Relaxed surfaces of Zn2AgBO4 (Pmn21)

Miller indices refer to the conventional cell with roughly a = 6.5 Å, b = 5.4 Å, c = 4.9 Å. A slab's termination, or an adsorbate's site, needn't be the most stable one. Unless it was free, the lattice is the bulk crystal's, which may come from another functional.

A (010) slab (6 Ag, 6 B, 24 O and 12 Zn atoms), relaxed in r2SCAN:
48
Lattice="5.0556 0 0 0 6.6025 0 0 0 28.5835" pbc="T T F"
O 2.653 3.301 7.244
Ag 4.985 3.301 7.273
O 3.617 0 7.998
B 4.985 0 8.2
Zn 2.591 1.704 8.236
Zn 2.591 4.899 8.236
O 0.604 1.194 8.393
O 0.604 5.409 8.393
O 3.193 2.092 10.161
O 3.193 4.511 10.161
Zn 0.058 1.707 10.295
Zn 0.058 4.896 10.295
O 1.13 3.301 10.489
B 2.59 3.301 10.757
Ag 2.535 0 10.857
O 0.257 0 11.314
O 2.802 3.301 12.247
Ag 0.017 3.301 12.718
B 0.051 0 12.805
O 3.65 0 13.09
Zn 2.598 1.645 13.313
Zn 2.598 4.957 13.313
O 0.668 1.2 13.41
O 0.668 5.403 13.41
O 3.196 2.102 15.174
O 3.196 4.501 15.174
Zn 0.07 1.656 15.27
Zn 0.07 4.947 15.27
O 1.122 3.301 15.494
B 2.579 3.301 15.779
Ag 2.545 0 15.865
O 0.275 0 16.337
O 2.785 3.301 17.27
Ag 0.007 3.301 17.727
B 0.063 0 17.826
O 3.658 0 18.094
Zn 2.585 1.594 18.289
Zn 2.585 5.008 18.289
O 0.665 1.21 18.422
O 0.665 5.393 18.422
O 3.132 2.108 20.191
O 3.132 4.495 20.191
Zn 0.063 1.598 20.348
Zn 0.063 5.005 20.348
B 2.458 3.301 20.383
O 1.089 3.301 20.585
O 0.126 0 21.34
Ag 2.457 0 21.31
